Relaxed point defects in Tb6PtBr10 (P-1)

Each is one defect in a periodic cell, named by the atoms that it adds and removes. Nearby atoms may have rearranged, and its site needn't be the most stable one. Unless it was free, the lattice is the bulk crystal's, which may come from another functional.

Pt in place of one Tb atom (Br30Pt4Tb17, charge -4, atomic moments summing to 0.7 μB), loosely relaxed in r2SCAN+rVV10:
51
Lattice="-3.6473 5.365 8.3423 -6.0991 3.4021 -8.3534 -11.9479 -8.6684 0.0631" pbc="T T T"
Pt -17.972 -5.215 -8.169
Br -9.647 1.598 -7.53
Tb -7.002 2.275 -6.064
Br -13.226 -4.074 -5.002
Br -12.111 2.538 -4.445
Br -4.88 2.625 -4.3
Br -15.473 0.653 -3.974
Br -8.413 0.799 -3.843
Br -11.943 -1.01 -2.917
Br -8.387 -2.879 -2.45
Br -15.649 -3.023 -2.441
Br -10.714 5.702 -2.083
Tb -13.505 1.328 -2.031
Tb -6.116 1.327 -2.042
Br -7.711 3.712 -1.615
Tb -16.86 -0.517 -1.467
Br -11.904 -4.78 -1.358
Tb -9.407 -0.492 -1.443
Br -14.392 3.994 -1.367
Tb -13.557 -2.284 -0.783
Tb -6.166 -2.29 -0.783
Br -10.933 1.949 -0.57
Br -3.558 1.907 -0.605
Tb -8.292 6.561 -0.558
Pt -14.609 0.04 0.005
Pt -7.233 0.063 0.069
Pt -18.779 0.221 0.362
Br -17.696 -3.028 0.565
Tb -16.191 2.154 0.722
Br -10.947 -1.713 0.789
Tb -8.294 2.41 0.914
Tb -12.75 -6.218 1.038
Br -7.2 -3.775 1.438
Br -14.322 -3.76 1.551
Tb -5.082 0.633 1.605
Tb -12.658 0.746 1.646
Br -9.517 4.984 1.689
Tb -16.156 -1.076 1.974
Tb -8.353 -1.197 2.161
Br -10.588 -5.416 2.35
Br -13.681 3.218 2.306
Br -6.193 2.911 2.763
Br -9.859 1.153 3.06
Br -2.52 1.184 3.08
Br -13.668 -0.776 3.778
Br -16.632 -2.52 4.686
Br -13.2 -4.524 5.217
Br -8.284 4.309 5.447
Tb -14.145 -2.026 6.499
Br -11.487 -0.898 6.533
Tb -5.606 4.816 6.947

Pt in place of one Br atom (Br29Pt4Tb18, charge +1), relaxed in r2SCAN+rVV10:
51
Lattice="-3.6473 5.365 8.3423 -6.0991 3.4021 -8.3534 -11.9479 -8.6684 0.0631" pbc="T T T"
Pt -6.097 3.396 -8.309
Br -13.147 -0.428 -6.822
Tb -15.924 -4.637 -6.687
Tb -7.227 2.18 -6.183
Br -13.27 -4.238 -5.258
Br -12.196 2.644 -4.488
Br -4.982 2.565 -4.412
Br -8.488 0.832 -3.828
Br -12.031 -1.034 -3.178
Br -19.154 -1.091 -2.96
Br -15.592 -3.047 -2.42
Br -8.525 -3.18 -2.313
Br -10.932 5.586 -2.286
Tb -13.33 1.328 -2.159
Tb -6.267 1.175 -2.085
Br -12.088 -4.879 -1.506
Tb -16.574 -0.621 -1.521
Tb -9.609 -0.707 -1.416
Br -14.51 3.848 -1.417
Br -7.236 3.839 -1.38
Tb -6.282 -2.452 -0.845
Tb -13.315 -2.232 -0.817
Tb -8.688 6.403 -0.794
Br -3.684 1.815 -0.727
Br -10.819 2.013 -0.748
Br -17.979 1.888 -0.626
Pt -7.287 0.001 0.016
Pt -14.408 0.054 0.036
Br -3.67 -1.879 0.746
Pt -10.888 -1.812 0.711
Br -18.058 -1.781 0.806
Tb -13.002 -6.299 0.886
Tb -8.327 2.44 0.891
Tb -15.373 2.353 0.953
Br -14.56 -3.805 1.349
Tb -12.108 0.52 1.541
Tb -5.102 0.606 1.593
Br -9.649 4.957 1.559
Tb -8.466 -1.214 2.043
Tb -15.475 -1.238 2.228
Br -10.72 -5.419 2.267
Br -13.12 3.115 2.378
Br -6.054 3.122 2.39
Br -2.551 1.182 3.048
Br -9.654 1.237 3.155
Br -13.2 -0.873 3.91
Br -16.752 -2.546 4.548
Br -9.555 -2.467 4.55
Br -8.406 4.217 5.385
Tb -14.479 -2.089 6.326
Tb -5.772 4.714 6.834

Pt in place of one Br atom (Br29Pt4Tb18, charge -1), relaxed in r2SCAN+rVV10:
51
Lattice="-3.6473 5.365 8.3423 -6.0991 3.4021 -8.3534 -11.9479 -8.6684 0.0631" pbc="T T T"
Pt -18.045 -5.257 -8.278
Br -13.265 -0.424 -6.836
Tb -15.91 -4.627 -6.737
Tb -7.211 2.199 -6.211
Br -13.3 -4.169 -5.273
Br -4.909 2.565 -4.477
Br -12.21 2.66 -4.464
Br -8.487 0.876 -3.882
Br -11.999 -1.03 -3.161
Br -19.136 -1.082 -2.966
Br -8.484 -3.095 -2.368
Br -15.586 -3.098 -2.308
Br -10.938 5.629 -2.332
Tb -6.253 1.218 -2.139
Tb -13.363 1.312 -2.124
Br -12.055 -4.88 -1.51
Tb -16.529 -0.599 -1.474
Br -7.286 3.882 -1.48
Tb -9.559 -0.657 -1.364
Tb -6.293 -2.346 -0.814
Tb -13.247 -2.242 -0.77
Br -10.829 2.05 -0.776
Tb -8.695 6.419 -0.816
Br -18.016 1.924 -0.663
Br -3.647 1.861 -0.742
Pt -7.29 0.037 0.011
Pt -14.408 0.071 0.033
Pt -10.865 -1.844 0.736
Br -3.666 -1.85 0.729
Br -18.068 -1.786 0.807
Tb -8.316 2.407 0.837
Tb -13.005 -6.292 0.857
Tb -15.377 2.425 0.918
Br -14.414 -3.781 1.5
Tb -12.137 0.511 1.492
Tb -5.166 0.62 1.544
Br -9.654 4.968 1.515
Tb -8.502 -1.199 2.08
Tb -15.466 -1.162 2.175
Br -10.743 -5.467 2.335
Br -13.105 3.167 2.326
Br -6.046 3.186 2.323
Br -2.561 1.181 3.009
Br -9.692 1.283 3.137
Br -13.231 -0.765 3.939
Br -16.761 -2.5 4.525
Br -9.599 -2.48 4.567
Br -8.379 4.237 5.349
Tb -14.47 -2.091 6.292
Tb -5.78 4.756 6.809
Br -8.435 0.512 6.907

Pt in place of one Br atom (Br29Pt4Tb18, charge -3, atomic moments summing to 1.2 μB), relaxed in r2SCAN+rVV10:
51
Lattice="-3.6473 5.365 8.3423 -6.0991 3.4021 -8.3534 -11.9479 -8.6684 0.0631" pbc="T T T"
Pt -18.043 -5.264 -8.275
Tb -15.89 -4.64 -6.765
Br -13.264 -0.433 -6.848
Tb -7.2 2.209 -6.205
Br -16.838 -2.133 -5.941
Br -13.32 -4.179 -5.268
Br -4.886 2.572 -4.476
Br -8.477 0.903 -3.894
Br -11.999 -1.034 -3.203
Br -19.129 -1.085 -2.956
Br -8.447 -3.074 -2.451
Br -15.557 -3.119 -2.27
Br -10.93 5.649 -2.339
Tb -6.228 1.213 -2.141
Tb -13.352 1.269 -2.087
Br -12.109 -4.928 -1.545
Tb -16.495 -0.616 -1.459
Br -7.314 3.88 -1.524
Tb -9.598 -0.646 -1.391
Tb -6.322 -2.349 -0.826
Br -10.825 2.122 -0.812
Tb -8.68 6.418 -0.805
Tb -13.162 -2.252 -0.702
Br -18.004 1.928 -0.67
Br -3.638 1.857 -0.726
Pt -7.274 0.024 -0.021
Pt -14.42 0.079 0.075
Br -3.656 -1.852 0.739
Pt -10.899 -1.771 0.709
Br -18.062 -1.802 0.819
Tb -8.341 2.356 0.797
Tb -12.971 -6.272 0.863
Tb -15.374 2.428 0.93
Br -14.51 -3.829 1.5
Tb -12.102 0.539 1.501
Br -9.602 4.98 1.546
Tb -5.198 0.6 1.556
Tb -8.625 -1.22 2.034
Tb -15.432 -1.171 2.197
Br -13.109 3.236 2.31
Br -6.063 3.189 2.286
Br -2.551 1.189 3.009
Br -9.684 1.341 3.145
Br -6.179 -0.726 3.889
Br -13.262 -0.713 4.007
Br -16.772 -2.538 4.522
Br -9.564 -2.524 4.579
Br -8.35 4.229 5.347
Tb -14.472 -2.085 6.293
Tb -5.781 4.769 6.829
Br -8.427 0.51 6.909

Pt in place of one Br atom (Br29Pt4Tb18, charge -2, atomic moments summing to 0.6 μB), loosely relaxed in r2SCAN+rVV10:
51
Lattice="-3.6473 5.365 8.3423 -6.0991 3.4021 -8.3534 -11.9479 -8.6684 0.0631" pbc="T T T"
Pt -6.095 3.401 -8.346
Br -13.253 -0.431 -6.839
Tb -15.916 -4.631 -6.742
Tb -7.215 2.198 -6.213
Br -13.311 -4.175 -5.278
Br -4.908 2.569 -4.476
Br -8.495 0.892 -3.883
Br -11.994 -1.019 -3.173
Br -19.127 -1.088 -2.953
Br -8.477 -3.094 -2.41
Br -15.584 -3.104 -2.314
Br -10.934 5.639 -2.33
Tb -6.257 1.206 -2.14
Tb -13.358 1.305 -2.111
Br -12.117 -4.938 -1.57
Tb -16.501 -0.599 -1.469
Br -7.295 3.875 -1.483
Tb -9.599 -0.674 -1.319
Tb -6.318 -2.354 -0.831
Tb -13.213 -2.276 -0.775
Br -10.832 2.074 -0.792
Tb -8.685 6.41 -0.808
Br -18.012 1.915 -0.657
Br -3.644 1.865 -0.741
Pt -7.271 0.023 0.002
Pt -14.389 0.069 0.048
Br -3.661 -1.85 0.726
Pt -10.914 -1.786 0.735
Tb -12.994 -6.292 0.844
Br -18.062 -1.779 0.809
Tb -8.323 2.362 0.839
Tb -15.369 2.424 0.922
Br -14.41 -3.791 1.508
Tb -12.106 0.564 1.529
Tb -5.174 0.612 1.547
Br -9.635 4.968 1.525
Tb -8.557 -1.194 2.066
Tb -15.442 -1.159 2.176
Br -10.738 -5.481 2.345
Br -13.113 3.218 2.329
Br -6.049 3.185 2.318
Br -2.549 1.192 3.009
Br -9.679 1.346 3.175
Br -6.134 -0.729 3.892
Br -13.218 -0.781 3.953
Br -16.754 -2.538 4.508
Br -9.605 -2.476 4.572
Br -8.365 4.238 5.346
Tb -14.471 -2.092 6.286
Tb -5.786 4.766 6.811
Br -8.433 0.513 6.909

Br in place of one Tb atom (Br31Pt3Tb17, charge +2), relaxed in r2SCAN+rVV10:
51
Lattice="-3.6473 5.365 8.3423 -6.0991 3.4021 -8.3534 -11.9479 -8.6684 0.0631" pbc="T T T"
Pt -6.061 3.353 -8.17
Tb -15.783 -4.539 -6.486
Tb -7.054 2.059 -5.706
Br -8.416 4.58 -5.225
Br -13.206 -4.153 -5.145
Br -9.52 1.276 -4.382
Br -4.714 2.676 -4.348
Br -12.032 -1.013 -3.055
Br -19.236 -1.059 -2.826
Br -6.742 0.353 -2.629
Br -15.664 -3.027 -2.299
Br -8.54 -2.936 -2.287
Br -10.728 5.613 -2.241
Tb -13.442 1.379 -2.091
Tb -9.385 -0.275 -1.974
Tb -16.608 -0.538 -1.468
Br -12.017 -4.922 -1.404
Br -7.392 3.963 -1.329
Tb -6.083 -2.131 -1.142
Tb -13.417 -2.264 -0.819
Br -10.812 2.004 -0.738
Br -3.514 1.666 -0.594
Br -18.074 1.986 -0.585
Tb -8.685 6.449 -0.582
Pt -14.458 0.092 0.047
Pt -7.215 0.071 0.089
Br -10.813 -1.716 0.537
Br -3.644 -1.955 0.554
Tb -8.185 2.414 0.821
Tb -12.963 -6.441 0.876
Br -18.093 -1.707 0.897
Tb -15.491 2.437 0.943
Br -7.042 -3.556 1.3
Br -14.298 -3.807 1.485
Tb -12.296 0.701 1.545
Tb -4.874 0.441 1.729
Br -9.654 4.922 1.696
Tb -8.442 -1.203 2.066
Tb -15.459 -1.204 2.186
Br -5.793 3.026 2.162
Br -10.764 -5.465 2.387
Br -13.211 3.212 2.368
Br -9.743 1.213 2.961
Br -13.169 -0.799 3.925
Br -6.474 -0.354 3.953
Br -9.603 -2.523 4.497
Br -16.682 -2.532 4.574
Br -7.853 3.594 5.137
Tb -14.437 -2.046 6.291
Tb -5.814 4.649 6.763
Br -8.684 0.471 6.911

Br in place of one Tb atom (Br31Pt3Tb17, charge -2), relaxed in r2SCAN+rVV10:
51
Lattice="-3.6473 5.365 8.3423 -6.0991 3.4021 -8.3534 -11.9479 -8.6684 0.0631" pbc="T T T"
Pt -6.077 3.373 -8.268
Tb -15.935 -4.618 -6.648
Tb -7.165 2.205 -6.04
Br -13.301 -4.129 -5.202
Br -4.882 2.729 -4.429
Br -9.337 1.275 -4.206
Br -11.953 -1.033 -2.993
Br -19.121 -1.1 -2.906
Br -6.6 0.22 -2.549
Br -8.545 -3.044 -2.317
Br -15.625 -3.08 -2.23
Br -10.726 5.53 -2.234
Tb -13.379 1.333 -2.063
Tb -9.243 -0.309 -1.809
Br -12.051 -4.863 -1.502
Tb -16.578 -0.561 -1.44
Br -7.318 3.88 -1.368
Tb -6.127 -2.187 -1.091
Tb -13.356 -2.271 -0.764
Br -3.585 1.735 -0.691
Br -10.839 2.002 -0.674
Tb -8.619 6.369 -0.664
Br -18.045 1.946 -0.642
Pt -7.249 0.049 0.147
Pt -14.435 0.076 0.064
Br -10.791 -1.724 0.603
Br -3.613 -1.906 0.662
Tb -13.043 -6.348 0.832
Br -18.026 -1.756 0.89
Tb -15.497 2.424 0.917
Tb -8.165 2.474 0.881
Br -7.111 -3.72 1.374
Br -14.28 -3.726 1.575
Tb -5.013 0.581 1.584
Tb -12.295 0.696 1.571
Br -9.627 4.954 1.712
Tb -8.347 -1.215 2.07
Tb -15.481 -1.143 2.215
Br -5.77 3.226 2.179
Br -10.743 -5.414 2.281
Br -13.231 3.228 2.378
Br -9.769 1.17 3.016
Br -2.458 1.281 3.076
Br -13.179 -0.791 3.943
Br -6.363 -0.43 3.961
Br -9.553 -2.579 4.541
Br -16.714 -2.543 4.537
Br -7.772 3.462 5.231
Tb -14.486 -2.142 6.34
Tb -5.725 4.662 6.837
Br -8.637 0.426 6.914

Br in place of one Tb atom (Br31Pt3Tb17, charge -4), loosely relaxed in r2SCAN+rVV10:
51
Lattice="-3.6473 5.365 8.3423 -6.0991 3.4021 -8.3534 -11.9479 -8.6684 0.0631" pbc="T T T"
Tb -7.207 2.255 -6.097
Br -13.038 -4.073 -5.081
Br -12.124 2.581 -4.451
Br -5.007 2.632 -4.364
Br -15.521 0.721 -3.913
Br -8.557 0.856 -3.808
Br -11.935 -1.057 -2.965
Br -19.246 -1.056 -2.939
Br -15.576 -2.92 -2.534
Br -8.44 -2.993 -2.385
Br -10.762 5.645 -2.173
Tb -13.432 1.283 -2.062
Tb -6.181 1.308 -2.087
Br -7.707 3.759 -1.571
Tb -9.405 -0.547 -1.46
Br -12.068 -4.821 -1.414
Tb -16.775 -0.522 -1.389
Br -14.324 3.98 -1.382
Tb -13.513 -2.296 -0.786
Tb -6.168 -2.283 -0.794
Br -3.632 1.939 -0.687
Br -10.906 1.933 -0.608
Tb -8.51 6.58 -0.509
Pt -0.243 0.004 0.03
Pt -14.525 0.058 0.034
Pt -7.268 0.043 0.063
Br -17.648 -2.794 0.464
Br -18.795 0.254 0.604
Br -10.915 -1.777 0.798
Br -3.645 -1.848 0.788
Tb -15.758 2.337 0.78
Tb -8.309 2.395 0.89
Tb -12.956 -6.268 1.006
Br -7.229 -3.801 1.467
Tb -5.087 0.642 1.528
Br -14.348 -3.704 1.604
Tb -12.483 0.676 1.638
Br -9.648 4.95 1.657
Tb -15.814 -1.148 2.091
Tb -8.33 -1.21 2.167
Br -10.791 -5.36 2.303
Br -13.404 3.242 2.288
Br -6.155 3.01 2.62
Br -9.817 1.147 3.095
Br -2.633 1.216 3.123
Br -13.449 -0.797 3.864
Br -16.598 -2.527 4.642
Br -8.428 4.26 5.304
Tb -14.308 -2.019 6.639
Br -11.494 -0.988 6.804
Tb -5.802 4.729 6.79

Br in place of one Tb atom (Br31Pt3Tb17, charge +1, atomic moments summing to 0.7 μB), relaxed in r2SCAN+rVV10:
51
Lattice="-3.6473 5.365 8.3423 -6.0991 3.4021 -8.3534 -11.9479 -8.6684 0.0631" pbc="T T T"
Pt -6.062 3.358 -8.232
Tb -15.9 -4.563 -6.591
Tb -7.101 2.142 -5.909
Br -13.285 -4.14 -5.18
Br -4.803 2.663 -4.421
Br -9.436 1.31 -4.253
Br -11.981 -1.019 -3.023
Br -19.177 -1.076 -2.904
Br -6.676 0.247 -2.605
Br -15.682 -3.061 -2.263
Br -8.514 -3.002 -2.269
Br -10.74 5.51 -2.25
Tb -13.417 1.355 -2.068
Tb -9.32 -0.32 -1.947
Tb -16.613 -0.547 -1.462
Br -12.048 -4.881 -1.449
Br -7.347 3.851 -1.381
Tb -6.066 -2.177 -1.124
Tb -13.425 -2.268 -0.797
Br -10.788 1.967 -0.71
Tb -8.641 6.371 -0.689
Br -3.533 1.696 -0.627
Br -18.07 1.979 -0.613
Pt -14.467 0.096 0.066
Pt -7.229 0.083 0.099
Br -10.806 -1.721 0.565
Br -3.661 -1.9 0.655
Tb -12.978 -6.349 0.893
Br -18.086 -1.733 0.877
Tb -15.52 2.442 0.942
Tb -8.178 2.485 0.855
Br -7.018 -3.568 1.366
Br -14.325 -3.758 1.529
Tb -12.301 0.7 1.569
Tb -4.942 0.578 1.669
Br -9.628 4.918 1.676
Tb -8.419 -1.202 2.079
Tb -15.499 -1.179 2.21
Br -5.81 3.158 2.196
Br -10.73 -5.405 2.349
Br -13.225 3.228 2.375
Br -9.734 1.211 2.994
Br -2.441 1.234 3.093
Br -13.198 -0.775 3.931
Br -6.441 -0.37 3.939
Br -9.581 -2.511 4.515
Br -16.709 -2.541 4.589
Br -7.797 3.523 5.187
Tb -14.456 -2.092 6.319
Tb -5.733 4.614 6.832
Br -8.644 0.464 6.927

Br in place of one Tb atom (Br31Pt3Tb17, charge -1, atomic moments summing to 0.7 μB), loosely relaxed in r2SCAN+rVV10:
51
Lattice="-3.6473 5.365 8.3423 -6.0991 3.4021 -8.3534 -11.9479 -8.6684 0.0631" pbc="T T T"
Pt -6.065 3.371 -8.263
Tb -15.927 -4.621 -6.633
Tb -7.129 2.199 -6.039
Br -13.296 -4.13 -5.199
Br -4.871 2.696 -4.416
Br -9.354 1.289 -4.208
Br -11.955 -1.031 -2.995
Br -19.12 -1.095 -2.911
Br -6.618 0.204 -2.552
Br -15.636 -3.066 -2.255
Br -8.527 -3.001 -2.238
Br -10.731 5.522 -2.231
Tb -13.396 1.329 -2.062
Tb -9.281 -0.274 -1.858
Br -12.057 -4.863 -1.494
Tb -16.584 -0.553 -1.448
Br -7.333 3.85 -1.368
Tb -6.055 -2.186 -1.081
Tb -13.386 -2.283 -0.772
Br -3.597 1.723 -0.669
Br -10.837 2.002 -0.68
Tb -8.608 6.375 -0.681
Br -18.045 1.952 -0.63
Pt -14.44 0.076 0.066
Pt -7.229 0.079 0.123
Br -10.783 -1.707 0.583
Br -3.607 -1.905 0.67
Tb -13.028 -6.348 0.839
Br -18.022 -1.763 0.879
Tb -15.499 2.417 0.931
Tb -8.228 2.486 0.86
Br -7.072 -3.669 1.372
Br -14.285 -3.732 1.573
Tb -4.968 0.568 1.604
Tb -12.309 0.692 1.581
Br -9.634 4.928 1.691
Tb -8.357 -1.207 2.063
Tb -15.485 -1.15 2.219
Br -5.843 3.155 2.195
Br -10.741 -5.419 2.292
Br -13.223 3.229 2.381
Br -9.753 1.172 3.014
Br -2.47 1.252 3.075
Br -13.182 -0.779 3.949
Br -6.374 -0.429 3.94
Br -16.71 -2.553 4.535
Br -9.55 -2.552 4.522
Br -7.765 3.463 5.231
Tb -14.483 -2.135 6.343
Tb -5.701 4.663 6.834
Br -8.635 0.434 6.923

Br in place of one Tb atom (Br31Pt3Tb17, charge -3, atomic moments summing to 0.6 μB), loosely relaxed in r2SCAN+rVV10:
51
Lattice="-3.6473 5.365 8.3423 -6.0991 3.4021 -8.3534 -11.9479 -8.6684 0.0631" pbc="T T T"
Tb -7.189 2.248 -6.078
Br -13.061 -4.091 -5.096
Br -12.132 2.581 -4.444
Br -5.019 2.658 -4.364
Br -15.527 0.702 -3.921
Br -8.535 0.829 -3.817
Br -19.235 -1.052 -2.952
Br -11.943 -1.049 -2.96
Br -15.587 -2.924 -2.531
Br -8.442 -2.977 -2.4
Br -10.765 5.663 -2.154
Tb -13.45 1.285 -2.061
Tb -6.187 1.312 -2.087
Br -7.687 3.758 -1.557
Tb -9.421 -0.546 -1.454
Br -12.057 -4.816 -1.4
Tb -16.769 -0.52 -1.4
Br -14.332 3.977 -1.374
Tb -13.521 -2.289 -0.795
Tb -6.192 -2.306 -0.8
Br -3.634 1.92 -0.678
Br -10.913 1.93 -0.609
Tb -8.483 6.547 -0.542
Pt -0.21 0.01 0.032
Pt -14.544 0.057 0.042
Pt -7.264 0.037 0.054
Br -17.66 -2.77 0.472
Br -18.873 0.257 0.549
Br -10.926 -1.784 0.794
Br -3.642 -1.831 0.786
Tb -15.748 2.348 0.795
Tb -8.323 2.384 0.897
Tb -12.94 -6.244 1.022
Br -7.2 -3.79 1.482
Br -14.373 -3.732 1.575
Tb -5.111 0.648 1.559
Tb -12.486 0.678 1.631
Br -9.62 4.966 1.657
Tb -15.802 -1.154 2.106
Tb -8.341 -1.208 2.169
Br -10.761 -5.415 2.3
Br -13.401 3.239 2.291
Br -6.156 3.027 2.605
Br -9.828 1.142 3.095
Br -2.615 1.207 3.118
Br -13.445 -0.823 3.855
Br -16.602 -2.514 4.667
Br -8.411 4.271 5.337
Tb -14.285 -1.994 6.578
Br -11.494 -0.98 6.802
Tb -5.772 4.755 6.831

Br in place of one Pt atom (Br31Pt2Tb18, charge +1), relaxed in r2SCAN+rVV10:
51
Lattice="-3.6473 5.365 8.3423 -6.0991 3.4021 -8.3534 -11.9479 -8.6684 0.0631" pbc="T T T"
Tb -15.869 -4.698 -6.8
Br -13.232 -0.385 -6.843
Tb -7.188 2.183 -6.214
Br -16.862 -2.225 -5.987
Br -13.413 -4.197 -5.272
Br -4.921 2.633 -4.546
Br -12.118 2.619 -4.449
Br -8.386 0.879 -3.896
Br -19.243 -1.067 -2.968
Br -11.936 -1.099 -3.002
Br -15.675 -3.133 -2.275
Br -8.412 -3.101 -2.318
Tb -13.397 1.27 -2.088
Tb -6.132 1.291 -2.117
Tb -16.593 -0.593 -1.522
Tb -9.355 -0.571 -1.531
Br -7.374 3.903 -1.502
Br -11.949 -4.888 -1.419
Tb -13.417 -2.316 -0.795
Tb -6.169 -2.311 -0.825
Tb -8.683 6.405 -0.798
Br -18.119 1.931 -0.699
Br -10.842 1.921 -0.702
Br -3.556 1.932 -0.723
Pt -14.481 0.033 0.045
Pt -7.209 0.059 0.006
Br -9.744 8.763 -0.011
Tb -13.008 -6.313 0.849
Br -18.134 -1.842 0.774
Br -10.849 -1.829 0.752
Br -3.571 -1.841 0.75
Tb -8.274 2.408 0.845
Tb -15.524 2.402 0.876
Br -9.74 4.979 1.471
Br -14.316 -3.811 1.552
Tb -12.334 0.663 1.582
Tb -5.096 0.683 1.574
Tb -8.295 -1.178 2.139
Tb -15.559 -1.2 2.167
Br -6.015 3.224 2.325
Br -13.281 3.192 2.369
Br -2.446 1.157 3.019
Br -9.755 1.191 3.054
Br -13.305 -0.788 3.947
Br -9.574 -2.527 4.5
Br -16.769 -2.543 4.597
Br -8.278 4.287 5.323
Br -4.827 2.314 6.04
Tb -14.502 -2.093 6.265
Br -8.462 0.476 6.895
Tb -5.821 4.787 6.851

Br in place of one Pt atom (Br31Pt2Tb18, charge -1), relaxed in r2SCAN+rVV10:
51
Lattice="-3.6473 5.365 8.3423 -6.0991 3.4021 -8.3534 -11.9479 -8.6684 0.0631" pbc="T T T"
Br -9.747 1.279 -7.579
Tb -15.757 -4.767 -6.971
Br -13.254 -0.365 -6.825
Tb -7.349 2.25 -6.281
Br -16.906 -2.325 -6.077
Br -13.429 -4.174 -5.248
Br -8.556 4.579 -5.107
Br -4.981 2.637 -4.648
Br -12.081 2.624 -4.453
Br -8.398 0.847 -3.902
Br -11.952 -1.13 -2.963
Br -8.412 -3.077 -2.328
Br -15.822 -3.015 -2.284
Tb -6.098 1.28 -2.177
Tb -13.464 1.224 -2.096
Tb -9.324 -0.544 -1.495
Br -7.32 3.901 -1.504
Tb -16.854 -0.505 -1.393
Br -12.022 -4.951 -1.346
Br -3.625 2.133 -0.899
Tb -13.543 -2.33 -0.806
Tb -6.141 -2.317 -0.835
Tb -8.503 6.521 -0.839
Br -10.849 1.902 -0.7
Pt -7.142 0.06 -0.011
Br -9.744 8.763 -0.012
Pt -14.548 0.032 0.063
Br -10.842 -1.812 0.75
Tb -13.186 -6.43 0.89
Tb -15.553 2.409 0.887
Tb -8.149 2.421 0.858
Br -18.066 -2.043 0.952
Tb -4.837 0.597 1.445
Br -9.668 5.042 1.397
Tb -12.365 0.635 1.547
Br -14.37 -3.811 1.555
Tb -8.228 -1.133 2.146
Tb -15.592 -1.189 2.228
Br -5.87 3.106 2.336
Br -13.281 3.167 2.378
Br -9.739 1.221 3.015
Br -13.292 -0.757 3.953
Br -9.611 -2.532 4.504
Br -16.707 -2.545 4.699
Br -13.132 -4.487 5.158
Br -8.262 4.264 5.3
Br -4.784 2.416 6.127
Tb -14.34 -2.159 6.332
Br -8.437 0.457 6.877
Tb -5.932 4.858 7.021
Br -11.944 -1.187 7.628

Br in place of one Pt atom (Br31Pt2Tb18, charge -3, atomic moments summing to 1.3 μB), relaxed in r2SCAN+rVV10:
51
Lattice="-3.6473 5.365 8.3423 -6.0991 3.4021 -8.3534 -11.9479 -8.6684 0.0631" pbc="T T T"
Br -9.718 1.159 -7.494
Tb -7.342 2.24 -6.305
Br -16.881 -2.408 -6.112
Br -13.428 -4.165 -5.144
Br -8.569 4.564 -5.136
Br -4.974 2.643 -4.688
Br -12.081 2.621 -4.453
Br -8.356 0.841 -3.905
Br -11.968 -1.13 -2.961
Br -8.333 -3.048 -2.361
Br -15.872 -2.944 -2.302
Tb -6.024 1.253 -2.166
Tb -13.495 1.236 -2.103
Br -7.351 3.889 -1.551
Tb -9.303 -0.551 -1.517
Br -12.006 -4.931 -1.355
Br -14.545 3.862 -1.449
Tb -2.46 -0.46 -1.258
Tb -16.956 -0.451 -1.247
Br -3.593 2.297 -0.973
Tb -13.588 -2.34 -0.825
Tb -6.034 -2.24 -0.836
Tb -8.502 6.52 -0.838
Br -10.861 1.887 -0.708
Pt -7.17 0.074 -0.023
Pt -14.517 0.016 0.053
Br -10.834 -1.796 0.737
Tb -13.195 -6.431 0.858
Tb -15.666 2.323 0.867
Tb -8.103 2.431 0.85
Br -18.102 -2.213 0.989
Tb -19.237 0.544 1.279
Tb -4.727 0.544 1.272
Br -9.692 5.019 1.373
Br -7.144 -3.771 1.49
Br -14.345 -3.8 1.573
Tb -12.389 0.645 1.551
Tb -8.2 -1.139 2.135
Tb -15.676 -1.164 2.187
Br -5.818 3.036 2.323
Br -13.37 3.134 2.397
Br -9.723 1.228 2.992
Br -13.333 -0.763 3.925
Br -9.617 -2.522 4.488
Br -16.714 -2.558 4.706
Br -13.116 -4.479 5.16
Br -8.273 4.249 5.173
Br -4.814 2.495 6.129
Tb -14.342 -2.155 6.323
Br -11.976 -1.066 7.52
Br -3.648 5.362 8.323

Br in place of one Pt atom (Br31Pt2Tb18, charge -2, atomic moments summing to 0.7 μB), relaxed in r2SCAN+rVV10:
51
Lattice="-3.6473 5.365 8.3423 -6.0991 3.4021 -8.3534 -11.9479 -8.6684 0.0631" pbc="T T T"
Br -9.717 1.171 -7.46
Tb -15.868 -4.786 -7.009
Tb -7.299 2.241 -6.305
Br -13.487 -4.199 -5.282
Br -8.551 4.565 -5.149
Br -4.979 2.639 -4.655
Br -12.097 2.625 -4.432
Br -8.36 0.853 -3.903
Br -11.976 -1.138 -2.971
Br -8.339 -3.083 -2.323
Br -15.809 -2.976 -2.321
Tb -6.05 1.252 -2.156
Tb -13.467 1.233 -2.092
Tb -9.303 -0.564 -1.527
Br -14.54 3.859 -1.453
Br -7.313 3.907 -1.517
Br -12.002 -4.94 -1.374
Tb -16.859 -0.494 -1.379
Tb -2.567 -0.488 -1.267
Br -3.596 2.277 -0.963
Tb -8.5 6.52 -0.86
Tb -13.544 -2.324 -0.802
Tb -6.045 -2.246 -0.819
Br -10.856 1.885 -0.714
Pt -7.183 0.07 -0.014
Pt -14.548 0.031 0.074
Br -10.836 -1.82 0.734
Tb -13.178 -6.431 0.856
Br -18.078 -2.036 0.937
Tb -15.566 2.401 0.903
Tb -8.103 2.43 0.867
Tb -4.762 0.55 1.296
Br -9.671 5.028 1.358
Br -7.16 -3.772 1.51
Tb -12.352 0.625 1.534
Br -14.338 -3.799 1.568
Tb -8.203 -1.135 2.141
Tb -15.613 -1.197 2.232
Br -10.829 -5.724 2.257
Br -5.807 3.085 2.297
Br -13.292 3.126 2.418
Br -9.737 1.216 2.997
Br -13.275 -0.767 3.93
Br -9.63 -2.516 4.519
Br -16.696 -2.559 4.708
Br -8.328 4.239 5.148
Br -13.095 -4.488 5.151
Br -4.836 2.484 6.129
Tb -14.292 -2.157 6.314
Br -11.946 -1.19 7.653
Br -3.763 5.333 8.188
